Relaxed structures: Cmc21 K2S3(110) on P63mc InN(0001)A

2 cells of K2S3(110) on 8 of InN(0001)A, with [001] along [11-20]; the film is strained by +0.0% and −3.6% in the plane and +1.0% along its normal. The learned potential PET-MAD placed the film on the substrate, for up to three pairs of terminations. DFT then relaxed up to 6 Å on each side of the interface, with the rest of the substrate held and the rest of the film rigid, and the same atoms of each slab alone.

The interface (64 In, 32 K, 64 N and 48 S atoms), relaxed in r2SCAN+rVV10:
208
Lattice="7.0808 0 0 0 12.2644 0 0 0 60.48" pbc="T T F"
N 3.545 2.076 7.249
N 0.004 8.209 7.249
N 1.802 5.083 7.256
N 5.282 5.09 7.253
N 1.742 11.222 7.253
N 5.343 11.216 7.256
In 3.544 4.084 7.832
In 0.004 10.216 7.832
In 1.969 0.907 7.869
In 5.117 0.903 7.867
In 7.08 4.304 7.868
In 1.576 7.035 7.867
In 5.509 7.039 7.869
In 3.539 10.436 7.868
N 1.759 1.03 10.025
N 5.324 1.029 10.023
N 0 4.071 10.025
N 1.783 7.161 10.023
N 5.299 7.162 10.025
N 3.54 10.203 10.025
N 3.54 4.085 10.053
N 0 10.217 10.053
In 0 2.042 10.722
In 3.541 2.064 10.706
In 1.789 5.098 10.704
In 5.292 5.098 10.704
In 0.001 8.197 10.706
In 3.541 8.174 10.722
In 1.752 11.23 10.704
In 5.33 11.23 10.704
N 0 2.044 12.872
N 3.54 2.044 12.872
N 1.77 5.11 12.872
N 5.311 5.11 12.872
N 0 8.176 12.872
N 3.54 8.176 12.872
N 1.77 11.242 12.872
N 5.311 11.242 12.872
In 1.77 1.022 13.566
In 5.311 1.022 13.566
In 0 4.088 13.566
In 3.54 4.088 13.566
In 1.77 7.154 13.566
In 5.311 7.154 13.566
In 0 10.22 13.566
In 3.54 10.22 13.566
N 1.77 1.022 15.733
N 5.311 1.022 15.733
N 0 4.088 15.733
N 3.54 4.088 15.733
N 1.77 7.154 15.733
N 5.311 7.154 15.733
N 0 10.22 15.733
N 3.54 10.22 15.733
In 0 2.044 16.428
In 3.54 2.044 16.428
In 1.77 5.11 16.428
In 5.311 5.11 16.428
In 0 8.176 16.428
In 3.54 8.176 16.428
In 1.77 11.242 16.428
In 5.311 11.242 16.428
N 0 2.044 18.595
N 3.54 2.044 18.595
N 1.77 5.11 18.595
N 5.311 5.11 18.595
N 0 8.176 18.595
N 3.54 8.176 18.595
N 1.77 11.242 18.595
N 5.311 11.242 18.595
In 1.77 1.022 19.289
In 5.311 1.022 19.289
In 0 4.088 19.289
In 3.54 4.088 19.289
In 1.77 7.154 19.289
In 5.311 7.154 19.289
In 0 10.22 19.289
In 3.54 10.22 19.289
N 1.77 1.022 21.456
N 5.311 1.022 21.456
N 0 4.088 21.456
N 3.54 4.088 21.456
N 1.77 7.154 21.456
N 5.311 7.154 21.456
N 0 10.22 21.456
N 3.54 10.22 21.456
In 0 2.044 22.151
In 3.54 2.044 22.151
In 1.77 5.11 22.151
In 5.311 5.11 22.151
In 0 8.176 22.151
In 3.54 8.176 22.151
In 1.77 11.242 22.151
In 5.311 11.242 22.151
N 3.495 2.038 24.322
N 7.079 2.043 24.294
N 5.333 5.104 24.312
N 1.79 5.152 24.316
N 0.006 8.139 24.336
N 1.763 11.252 24.344
N 3.562 8.168 24.353
N 5.297 11.244 24.392
In 3.548 4.099 24.947
In 0.014 10.177 24.95
In 1.726 1.037 25.046
In 5.299 1.085 24.962
In 0.037 4.084 24.951
In 5.322 7.118 25.049
In 3.502 10.2 25.016
In 1.789 7.17 25.059
N 5.268 1.087 27.142
N 0.134 4.036 27.081
N 3.561 4.081 27.097
N 1.633 1.053 27.242
N 5.345 7.024 27.246
N 7.076 10.142 27.169
N 1.819 7.199 27.315
N 3.498 10.228 27.296
In 5.337 11.293 27.441
In 3.437 2.052 27.814
In 5.414 4.9 27.833
In 1.815 5.085 27.786
In 1.679 11.271 27.848
In 7.061 8.111 27.94
In 3.64 8.145 27.976
In 6.929 2.128 28.139
N 5.709 3.454 29.531
S 0.561 0.338 30.06
S 4.296 2.596 30.089
N 4.263 8.451 30.059
S 5.82 8.645 30.323
K 4.221 11.444 30.631
K 4.117 5.558 30.716
S 6.87 6.942 31.349
S 6.736 0.268 31.969
K 2.379 1.844 32.312
K 6.339 3.485 32.338
K 2.812 8.03 32.412
S 2.098 4.917 32.871
S 2.401 11.094 33.049
S 5.799 6.662 33.119
K 6.728 9.622 33.461
S 3.508 4.115 34.204
S 3.687 10.245 34.454
S 2.455 2.702 35.328
S 2.46 8.844 35.406
K 1.207 5.784 35.621
K 1.339 12.002 35.747
K 4.858 0.849 36.424
K 4.858 6.981 36.424
S 5.987 3.95 36.664
S 5.987 10.082 36.664
S 0.057 2.583 37.742
S 0.057 8.715 37.742
K 3.239 3.4 38.318
K 3.239 9.532 38.318
S 2.451 0.36 38.553
S 2.451 6.493 38.553
S 5.952 1.957 39.343
S 5.952 8.089 39.343
K 6.776 5.047 39.57
K 6.776 11.179 39.57
S 3.608 5.862 40.171
S 3.608 11.994 40.171
S 2.425 4.502 41.227
S 2.425 10.634 41.227
K 1.314 1.474 41.463
K 1.314 7.606 41.463
K 4.858 2.666 42.338
K 4.858 8.799 42.338
S 5.987 5.768 42.578
S 5.987 11.9 42.578
S 0.057 4.401 43.656
S 0.057 10.533 43.656
K 3.239 5.218 44.232
K 3.239 11.35 44.232
S 2.451 2.178 44.467
S 2.451 8.31 44.467
S 5.952 3.775 45.257
S 5.952 9.907 45.257
K 6.776 0.733 45.484
K 6.776 6.865 45.484
S 3.608 1.548 46.085
S 3.608 7.68 46.085
S 2.425 0.187 47.141
S 2.425 6.319 47.141
K 1.314 3.292 47.377
K 1.314 9.424 47.377
K 4.854 4.457 48.241
K 4.854 10.589 48.241
S 5.965 1.4 48.485
S 5.965 7.532 48.485
S 0.055 0.041 49.572
S 0.055 6.173 49.572
K 3.214 0.844 50.182
K 3.214 6.976 50.182
S 2.427 3.913 50.336
S 2.427 10.045 50.336
S 5.986 5.621 51.225
S 5.986 11.753 51.225
K 6.658 2.565 51.358
K 6.658 8.697 51.358
S 3.469 3.278 52.034
S 3.469 9.41 52.034
K 1.497 5.324 53.15
K 1.497 11.456 53.15
S 2.142 2.235 53.235
S 2.142 8.367 53.235

The strained slab of Cmc21 K2S3(110) alone (32 K and 48 S atoms), relaxed in r2SCAN+rVV10:
80
Lattice="7.0808 0 0 0 12.2644 0 0 0 35.84" pbc="T T F"
S 5.74 1.829 6.607
S 5.739 7.961 6.608
K 5.045 4.873 6.683
K 5.045 11.005 6.683
S 7.055 0.746 7.794
S 7.055 6.879 7.794
K 3.155 1.492 8.455
K 3.154 7.624 8.456
S 2.457 4.572 8.613
S 2.457 10.704 8.613
S 5.994 0.14 9.493
S 5.994 6.272 9.493
K 6.789 3.199 9.636
K 6.789 9.331 9.637
S 3.63 3.99 10.248
S 3.629 10.122 10.249
S 2.446 2.637 11.331
S 2.446 8.769 11.331
K 1.354 5.715 11.583
K 1.354 11.848 11.582
K 4.877 0.775 12.44
K 4.877 6.908 12.44
S 6.006 3.877 12.68
S 6.006 10.009 12.68
S 0.076 2.51 13.758
S 0.076 8.642 13.758
K 3.258 3.327 14.333
K 3.258 9.459 14.333
S 2.47 0.287 14.569
S 2.47 6.42 14.569
S 5.971 1.884 15.358
S 5.971 8.016 15.358
K 6.795 4.974 15.586
K 6.795 11.106 15.586
S 3.627 5.789 16.186
S 3.627 11.921 16.186
S 2.443 4.428 17.242
S 2.443 10.561 17.242
K 1.333 1.401 17.478
K 1.333 7.533 17.478
K 4.877 2.593 18.353
K 4.877 8.725 18.353
S 6.006 5.695 18.594
S 6.006 11.827 18.594
S 0.076 4.327 19.672
S 0.076 10.46 19.672
K 3.258 5.144 20.247
K 3.258 11.277 20.247
S 2.47 2.105 20.483
S 2.47 8.237 20.483
S 5.971 3.702 21.272
S 5.971 9.834 21.272
K 6.795 0.659 21.5
K 6.795 6.792 21.5
S 3.627 1.474 22.1
S 3.627 7.607 22.1
S 2.443 0.114 23.156
S 2.443 6.246 23.156
K 1.333 3.218 23.392
K 1.333 9.351 23.392
K 4.872 4.384 24.257
K 4.872 10.516 24.257
S 5.984 1.326 24.5
S 5.984 7.459 24.5
S 0.074 6.1 25.587
S 0.074 12.232 25.587
K 3.233 0.77 26.197
K 3.233 6.903 26.197
S 2.446 3.84 26.352
S 2.446 9.972 26.352
S 6.005 5.548 27.241
S 6.005 11.68 27.241
K 6.677 2.492 27.373
K 6.677 8.624 27.373
S 3.488 3.204 28.049
S 3.488 9.337 28.049
K 1.516 5.251 29.165
K 1.516 11.383 29.165
S 2.16 2.162 29.251
S 2.16 8.294 29.251

The interface (64 In, 32 K, 64 N and 48 S atoms), relaxed in r2SCAN+rVV10:
208
Lattice="7.0808 0 0 0 12.2644 0 0 0 61.44" pbc="T T F"
In 5.3 1.017 6.945
In 1.76 7.149 6.945
N 5.31 1.019 9.137
N 1.769 7.151 9.137
N 7.08 4.084 9.346
N 3.539 10.216 9.346
N 1.77 1.018 9.351
N 3.542 4.084 9.351
N 5.31 7.15 9.351
N 0.002 10.217 9.351
In 0.01 2.048 9.813
In 3.529 2.047 9.817
In 1.77 5.094 9.815
In 5.311 5.106 9.758
In 3.55 8.18 9.813
In 7.07 8.179 9.817
In 1.771 11.238 9.758
In 5.311 11.226 9.815
N 3.55 2.038 12.017
N 7.071 2.038 12.014
N 1.77 5.12 12.016
N 5.31 5.11 12
N 0.009 8.171 12.017
N 3.531 8.17 12.014
N 1.77 11.242 12
N 5.311 11.252 12.016
In 1.77 1.017 12.634
In 3.544 4.089 12.634
In 7.077 4.089 12.634
In 5.311 7.149 12.634
In 0.004 10.221 12.634
In 3.537 10.221 12.634
In 5.311 1.021 12.665
In 1.771 7.153 12.665
N 1.77 1.022 14.822
N 5.311 1.022 14.822
N 0 4.088 14.822
N 3.54 4.088 14.822
N 1.77 7.154 14.822
N 5.311 7.154 14.822
N 0 10.22 14.822
N 3.54 10.22 14.822
In 0 2.044 15.517
In 3.54 2.044 15.517
In 1.77 5.11 15.517
In 5.311 5.11 15.517
In 0 8.176 15.517
In 3.54 8.176 15.517
In 1.77 11.242 15.517
In 5.311 11.242 15.517
N 0 2.044 17.684
N 3.54 2.044 17.684
N 1.77 5.11 17.684
N 5.311 5.11 17.684
N 0 8.176 17.684
N 3.54 8.176 17.684
N 1.77 11.242 17.684
N 5.311 11.242 17.684
In 1.77 1.022 18.378
In 5.311 1.022 18.378
In 0 4.088 18.378
In 3.54 4.088 18.378
In 1.77 7.154 18.378
In 5.311 7.154 18.378
In 0 10.22 18.378
In 3.54 10.22 18.378
N 1.77 1.022 20.545
N 5.311 1.022 20.545
N 0 4.088 20.545
N 3.54 4.088 20.545
N 1.77 7.154 20.545
N 5.311 7.154 20.545
N 0 10.22 20.545
N 3.54 10.22 20.545
In 0 2.044 21.24
In 3.54 2.044 21.24
In 1.77 5.11 21.24
In 5.311 5.11 21.24
In 0 8.176 21.24
In 3.54 8.176 21.24
In 1.77 11.242 21.24
In 5.311 11.242 21.24
N 0 2.044 23.407
N 3.54 2.044 23.407
N 1.77 5.11 23.407
N 5.311 5.11 23.407
N 0 8.176 23.407
N 3.54 8.176 23.407
N 1.77 11.242 23.407
N 5.311 11.242 23.407
In 1.77 1.022 24.101
In 5.311 1.022 24.101
In 0 4.088 24.101
In 3.54 4.088 24.101
In 1.77 7.154 24.101
In 5.311 7.154 24.101
In 0 10.22 24.101
In 3.54 10.22 24.101
N 5.299 1.026 26.241
N 1.785 7.158 26.241
N 1.769 1.046 26.283
N 0.014 4.084 26.285
N 3.536 4.08 26.263
N 5.316 7.17 26.28
N 3.546 10.214 26.259
N 7.073 10.206 26.283
In 5.302 5.111 26.871
In 1.779 11.247 26.858
In 3.573 2.045 27.011
In 7.037 2.023 26.981
In 1.795 5.147 26.984
In 0.044 8.143 26.988
In 3.516 8.175 26.999
In 5.295 11.274 26.969
N 5.309 5.116 29.093
N 1.79 5.164 29.128
N 3.533 8.187 29.142
N 1.765 11.26 29.079
N 5.302 11.262 29.106
N 3.555 2.048 29.164
N 7.017 2.037 29.175
N 0.06 8.146 29.185
In 0.052 4.097 29.437
In 7.04 10.205 29.429
In 1.755 1.079 29.482
In 5.312 7.199 29.507
In 3.509 4.077 29.685
In 3.565 10.215 29.654
K 5.274 0.948 30.903
K 1.847 7.197 30.949
S 3.217 10.681 32.135
S 3.468 4.653 32.171
S 4.499 9.265 33.033
S 4.662 3.247 33.174
S 7.037 0.812 33.737
K 0.806 3.826 33.694
S 7.05 6.915 33.725
K 0.64 9.961 33.75
S 3.561 2.643 34.813
S 3.535 8.776 34.795
K 4.327 5.765 34.922
K 4.278 11.86 34.873
S 1.104 0.31 35.401
S 1.118 6.456 35.405
S 7.052 5.13 36.557
S 7.022 11.27 36.566
K 5.99 2.087 36.817
K 5.988 8.21 36.831
K 2.405 3.356 37.688
K 2.405 9.489 37.688
S 3.534 0.326 37.928
S 3.534 6.458 37.928
S 4.684 5.091 39.007
S 4.684 11.223 39.007
K 0.785 5.907 39.582
K 0.785 12.04 39.582
S 7.078 2.868 39.818
S 7.078 9 39.818
S 3.499 4.465 40.607
S 3.499 10.597 40.607
K 4.322 1.423 40.835
K 4.322 7.555 40.835
S 1.155 2.238 41.435
S 1.155 8.37 41.435
S 7.052 0.877 42.491
S 7.052 7.009 42.491
K 5.942 3.982 42.727
K 5.942 10.114 42.727
K 2.405 5.174 43.602
K 2.405 11.306 43.602
S 3.534 2.143 43.842
S 3.534 8.275 43.842
S 4.684 0.776 44.92
S 4.684 6.908 44.92
K 0.785 1.593 45.496
K 0.785 7.725 45.496
S 7.078 4.686 45.731
S 7.078 10.818 45.731
S 3.499 0.15 46.521
S 3.499 6.283 46.521
K 4.322 3.24 46.748
K 4.322 9.373 46.748
S 1.155 4.055 47.349
S 1.155 10.188 47.349
S 7.052 2.695 48.405
S 7.052 8.827 48.405
K 5.942 5.799 48.641
K 5.942 11.931 48.641
K 2.4 0.833 49.505
K 2.4 6.965 49.505
S 3.512 3.907 49.749
S 3.512 10.04 49.749
S 4.683 2.549 50.836
S 4.683 8.681 50.836
K 0.761 3.352 51.446
K 0.761 9.484 51.446
S 7.054 0.289 51.6
S 7.054 6.421 51.6
S 3.533 1.996 52.49
S 3.533 8.128 52.49
K 4.205 5.072 52.622
K 4.205 11.205 52.622
S 1.016 5.785 53.298
S 1.016 11.918 53.298
K 6.124 1.7 54.414
K 6.124 7.832 54.414
S 6.769 4.743 54.5
S 6.769 10.875 54.5
